Relaxed structures: NaTl2CrCl6

Films of NaTl2CrCl6 with (10-10) faces were cut to different thicknesses. Each has the bulk's composition, and bare surfaces. Indices refer to the conventional cell of the ordered crystal (P-3m1). The in-plane lattice was held at the bulk's, and all atoms relaxed.

NaTl2CrCl6 (P-3m1), spin-polarized, relaxed in r2SCAN+rVV10:
{"group": "P-3m1", "cell": {"a": 6.869, "c": 6.515}, "sites": [["Cl", "6i", 0.1619, 0.3239, 0.2916], ["Cr", "1b", 0, 0, 0.5], ["Na", "1a", 0, 0, 0], ["Tl", "2d", "1/3", "2/3", 0.6742]]}

The (10-10) surface of NaTl2CrCl6 (P-3m1), 6.0 Å film, spin-polarized, relaxed in HSE06:
10
Lattice="7.11 0 0 0 6.8224 0 0 0 16.9721" pbc="T T F"
Cl 3.555 2.029 6.59
Tl 0 2.302 6.813
Cl 1.854 4.78 7.545
Cl 5.256 4.78 7.545
Na 3.555 0 8.486
Cr 3.555 3.411 8.486
Cl 1.854 2.042 9.427
Cl 5.256 2.042 9.427
Tl 0 4.52 10.159
Cl 3.555 4.793 10.382

The (10-10) surface of NaTl2CrCl6 (P-3m1), 6.0 Å film, spin-polarized, relaxed in PBEsol:
10
Lattice="6.8798 0 0 0 6.7663 0 0 0 16.9721" pbc="T T F"
Cl 3.44 2.014 6.61
Tl 0 2.274 6.875
Cl 1.765 4.729 7.54
Cl 5.115 4.729 7.54
Na 3.44 0 8.486
Cr 3.44 3.383 8.486
Cl 1.765 2.037 9.432
Cl 5.115 2.037 9.432
Tl 0 4.492 10.097
Cl 3.44 4.752 10.362

The (10-10) surface of NaTl2CrCl6 (P-3m1), 6.0 Å film, spin-polarized, relaxed in r2SCAN:
10
Lattice="6.9844 0 0 0 6.6959 0 0 0 16.9721" pbc="T T F"
Cl 3.492 1.973 6.582
Tl 0 2.184 6.842
Cl 1.792 4.714 7.533
Cl 5.192 4.714 7.533
Na 3.492 0 8.486
Cr 3.492 3.348 8.486
Cl 1.792 1.982 9.439
Cl 5.192 1.982 9.439
Tl 0 4.511 10.13
Cl 3.492 4.723 10.39

The (10-10) surface of NaTl2CrCl6 (P-3m1), 6.0 Å film, spin-polarized, relaxed in r2SCAN+rVV10:
10
Lattice="6.8686 0 0 0 6.5155 0 0 0 16.9721" pbc="T T F"
Cl 3.434 1.898 6.574
Tl 0 2.024 6.857
Cl 1.74 4.611 7.521
Cl 5.129 4.611 7.521
Na 3.434 0 8.486
Cr 3.434 3.258 8.486
Cl 1.74 1.905 9.451
Cl 5.129 1.905 9.451
Tl 0 4.491 10.115
Cl 3.434 4.617 10.398

The (10-10) surface of NaTl2CrCl6 (P-3m1), 11.9 Å film, spin-polarized, relaxed in r2SCAN+rVV10:
20
Lattice="6.8686 0 0 0 6.5155 0 0 0 22.9302" pbc="T T F"
Cl 3.434 1.826 6.547
Tl 0 2.004 6.872
Cl 1.736 4.515 7.534
Cl 5.132 4.515 7.534
Na 3.434 6.42 8.406
Cr 3.434 3.173 8.452
Cl 1.771 1.801 9.46
Cl 5.098 1.801 9.46
Cl 3.434 4.54 10.39
Tl 0 4.393 10.452
Cl 0 1.976 12.54
Tl 3.434 2.123 12.478
Cl 1.664 4.714 13.47
Cl 5.205 4.714 13.47
Na 0 0.095 14.524
Cr 0 3.342 14.478
Cl 1.698 2.001 15.396
Cl 5.17 2.001 15.396
Tl 3.434 4.512 16.058
Cl 0 4.69 16.383

The (10-10) surface of NaTl2CrCl6 (P-3m1), 17.9 Å film, spin-polarized, relaxed in HSE06:
30
Lattice="7.11 0 0 0 6.8224 0 0 0 28.8882" pbc="T T F"
Cl 3.555 1.937 6.379
Tl 0 2.285 6.652
Cl 1.865 4.672 7.364
Cl 5.245 4.672 7.364
Na 3.555 6.711 8.201
Cr 3.555 3.304 8.27
Cl 1.889 1.921 9.255
Cl 5.221 1.921 9.255
Cl 3.555 4.683 10.202
Tl 0 4.379 10.362
Tl 3.555 2.414 12.404
Cl 0 2.029 12.533
Cl 1.658 4.784 13.48
Cl 5.452 4.784 13.48
Na 0 0 14.444
Cr 0 3.411 14.444
Cl 1.658 2.039 15.409
Cl 5.452 2.039 15.409
Cl 0 4.793 16.356
Tl 3.555 4.409 16.484
Tl 0 2.443 18.527
Cl 3.555 2.139 18.686
Cl 1.889 4.901 19.634
Cl 5.221 4.901 19.634
Cr 3.555 3.519 20.618
Na 3.555 0.112 20.687
Cl 1.865 2.151 21.524
Cl 5.245 2.151 21.524
Tl 0 4.537 22.236
Cl 3.555 4.885 22.509

The (10-10) surface of NaTl2CrCl6 (P-3m1), 17.9 Å film, spin-polarized, relaxed in PBEsol:
30
Lattice="6.8798 0 0 0 6.7663 0 0 0 28.8882" pbc="T T F"
Cl 3.44 1.914 6.571
Tl 0 2.226 6.886
Cl 1.767 4.61 7.547
Cl 5.113 4.61 7.547
Cr 3.44 3.265 8.446
Na 3.44 6.642 8.382
Cl 1.796 1.901 9.432
Cl 5.084 1.901 9.432
Cl 3.44 4.63 10.354
Tl 0 4.317 10.451
Tl 3.44 2.393 12.486
Cl 0 2.017 12.553
Cl 1.642 4.736 13.488
Cl 5.238 4.736 13.488
Na 0 0 14.444
Cr 0 3.383 14.444
Cl 1.642 2.031 15.4
Cl 5.238 2.031 15.4
Cl 0 4.749 16.335
Tl 3.44 4.374 16.402
Tl 0 2.45 18.437
Cl 3.44 2.136 18.534
Cl 1.796 4.865 19.457
Cl 5.084 4.865 19.457
Cr 3.44 3.502 20.442
Na 3.44 0.124 20.506
Cl 1.767 2.156 21.341
Cl 5.113 2.156 21.341
Tl 0 4.54 22.002
Cl 3.44 4.852 22.317

The (10-10) surface of NaTl2CrCl6 (P-3m1), 17.9 Å film, spin-polarized, relaxed in r2SCAN:
30
Lattice="6.9844 0 0 0 6.6959 0 0 0 28.8882" pbc="T T F"
Cl 3.492 1.887 6.466
Tl 0 2.166 6.769
Cl 1.796 4.609 7.454
Cl 5.189 4.609 7.454
Na 3.492 6.589 8.312
Cr 3.492 3.249 8.364
Cl 1.824 1.868 9.36
Cl 5.16 1.868 9.36
Cl 3.492 4.625 10.302
Tl 0 4.373 10.411
Tl 3.492 2.293 12.444
Cl 0 1.972 12.525
Cl 1.665 4.716 13.477
Cl 5.319 4.716 13.477
Na 0 0 14.444
Cr 0 3.348 14.444
Cl 1.665 1.98 15.411
Cl 5.319 1.98 15.411
Tl 3.492 4.403 16.445
Cl 0 4.724 16.364
Tl 0 2.323 18.478
Cl 3.492 2.071 18.586
Cl 1.824 4.828 19.528
Cl 5.16 4.828 19.528
Cr 3.492 3.446 20.525
Na 3.492 0.107 20.576
Cl 1.796 2.087 21.434
Cl 5.189 2.087 21.434
Tl 0 4.53 22.119
Cl 3.492 4.809 22.422

The (10-10) surface of NaTl2CrCl6 (P-3m1), 17.9 Å film, spin-polarized, relaxed in r2SCAN+rVV10:
30
Lattice="6.8686 0 0 0 6.5155 0 0 0 28.8882" pbc="T T F"
Cl 3.434 1.819 6.547
Tl 0 1.996 6.874
Cl 1.735 4.507 7.539
Cl 5.133 4.507 7.539
Na 3.434 6.411 8.407
Cr 3.434 3.164 8.454
Cl 1.771 1.791 9.459
Cl 5.098 1.791 9.459
Cl 3.434 4.527 10.394
Tl 0 4.375 10.467
Cl 0 1.896 12.52
Tl 3.434 2.11 12.476
Cl 1.668 4.614 13.476
Cl 5.201 4.614 13.476
Na 0 0 14.444
Cr 0 3.258 14.444
Cl 1.668 1.901 15.412
Cl 5.201 1.901 15.412
Tl 3.434 4.405 16.412
Cl 0 4.619 16.368
Tl 0 2.141 18.421
Cl 3.434 1.988 18.494
Cl 1.771 4.725 19.429
Cl 5.098 4.725 19.429
Cr 3.434 3.351 20.434
Na 3.434 0.105 20.481
Cl 1.735 2.008 21.349
Cl 5.133 2.008 21.349
Tl 0 4.52 22.014
Cl 3.434 4.697 22.341
